Relaxed crystal structures

RbPbSb (P63mc), relaxed in HSEsol:
{"group": "P6_3mc", "cell": {"a": 4.548, "c": 13.136}, "sites": [["Rb", "2b", "1/3", "2/3", 0], ["Pb", "2a", 0, 0, 0.2092], ["Sb", "2b", "1/3", "2/3", 0.3158]]}

RbZnSb (P63/mmc), relaxed in HSEsol:
{"group": "P6_3/mmc", "cell": {"a": 4.514, "c": 11.158}, "sites": [["Rb", "2a", 0, 0, 0], ["Zn", "2c", "1/3", "2/3", 0.25], ["Sb", "2d", "1/3", "2/3", 0.75]]}

Rb3Sb (Fm-3m), relaxed in HSEsol:
{"group": "Fm-3m", "cell": {"a": 8.713}, "sites": [["Sb", "4a", 0, 0, 0], ["Rb", "4b", 0.5, 0.5, 0.5], ["Rb", "8c", 0.25, 0.25, 0.25]]}

RbCdSb (P63/mmc), relaxed in HSEsol:
{"group": "P6_3/mmc", "cell": {"a": 4.792, "c": 10.933}, "sites": [["Rb", "2a", 0, 0, 0], ["Cd", "2c", "1/3", "2/3", 0.25], ["Sb", "2d", "1/3", "2/3", 0.75]]}

RbCdInSb2 (I-4m2), relaxed in HSEsol:
{"group": "I-4m2", "cell": {"a": 4.584, "c": 15.671}, "sites": [["Rb", "2a", 0, 0, 0], ["Cd", "2c", 0, 0.5, 0.25], ["In", "2d", 0, 0.5, 0.75], ["Sb", "4e", 0, 0, 0.3646]]}

RbCdSb (P-6m2), relaxed in HSEsol:
{"group": "P-6m2", "cell": {"a": 4.776, "c": 5.56}, "sites": [["Rb", "1a", 0, 0, 0], ["Cd", "1d", "1/3", "2/3", 0.5], ["Sb", "1f", "2/3", "1/3", 0.5]]}

RbMgSb (P-6m2), relaxed in HSEsol:
{"group": "P-6m2", "cell": {"a": 4.78, "c": 5.617}, "sites": [["Rb", "1a", 0, 0, 0], ["Mg", "1d", "1/3", "2/3", 0.5], ["Sb", "1f", "2/3", "1/3", 0.5]]}

RbMgSb (P63/mmc), relaxed in HSEsol:
{"group": "P6_3/mmc", "cell": {"a": 4.803, "c": 10.947}, "sites": [["Rb", "2a", 0, 0, 0], ["Mg", "2c", "1/3", "2/3", 0.25], ["Sb", "2d", "1/3", "2/3", 0.75]]}

RbPbSb (Imm2), relaxed in HSEsol:
{"group": "Imm2", "cell": {"a": 6.71, "b": 6.776, "c": 9.563}, "sites": [["Rb", "2a", 0, 0, 0.5], ["Rb", "2b", 0, 0.5, 0.2504], ["Pb", "4c", 0.2396, 0, 0.1193], ["Sb", "4d", 0, 0.2102, 0.8923]]}

Rb2TlSb3 (R3m), relaxed in HSEsol:
{"group": "R3m", "cell": {"a": 6.606, "c": 17.014}, "sites": [["Rb", "3a", 0, 0, 0.5], ["Rb", "3a", 0, 0, 0.7549], ["Tl", "3a", 0, 0, 0.1272], ["Sb", "9b", 0.1442, 0.8558, 0.9634]]}

RbSnSb (Imm2), relaxed in HSEsol:
{"group": "Imm2", "cell": {"a": 6.693, "b": 6.634, "c": 9.559}, "sites": [["Rb", "2a", 0, 0, 0.5], ["Rb", "2b", 0, 0.5, 0.2546], ["Sn", "4c", 0.2275, 0, 0.1136], ["Sb", "4d", 0, 0.2148, 0.895]]}

RbCdSb (P4/nmm), relaxed in HSEsol:
{"group": "P4/nmm", "origin": 2, "cell": {"a": 4.828, "c": 8.524}, "sites": [["Cd", "2a", 0.75, 0.25, 0], ["Sb", "2c", 0.25, 0.25, 0.198], ["Rb", "2c", 0.25, 0.25, 0.6563]]}

RbHgSb (P-6m2), relaxed in HSEsol:
{"group": "P-6m2", "cell": {"a": 4.785, "c": 5.521}, "sites": [["Rb", "1a", 0, 0, 0], ["Hg", "1d", "1/3", "2/3", 0.5], ["Sb", "1f", "2/3", "1/3", 0.5]]}

RbCdSb (Pnma), relaxed in HSEsol:
{"group": "Pnma", "cell": {"a": 8.833, "b": 5.064, "c": 8.212}, "sites": [["Rb", "4c", -0.0039, 0.25, 0.668], ["Cd", "4c", 0.1558, 0.25, 0.0842], ["Sb", "4c", 0.3201, 0.25, 0.3967]]}

RbCdSb (P63/mmc), relaxed in HSEsol:
{"group": "P6_3/mmc", "cell": {"a": 4.786, "c": 22.012}, "sites": [["Rb", "2a", 0, 0, 0], ["Rb", "2b", 0, 0, 0.25], ["Cd", "4f", "1/3", "2/3", 0.1241], ["Sb", "4f", "1/3", "2/3", 0.624]]}
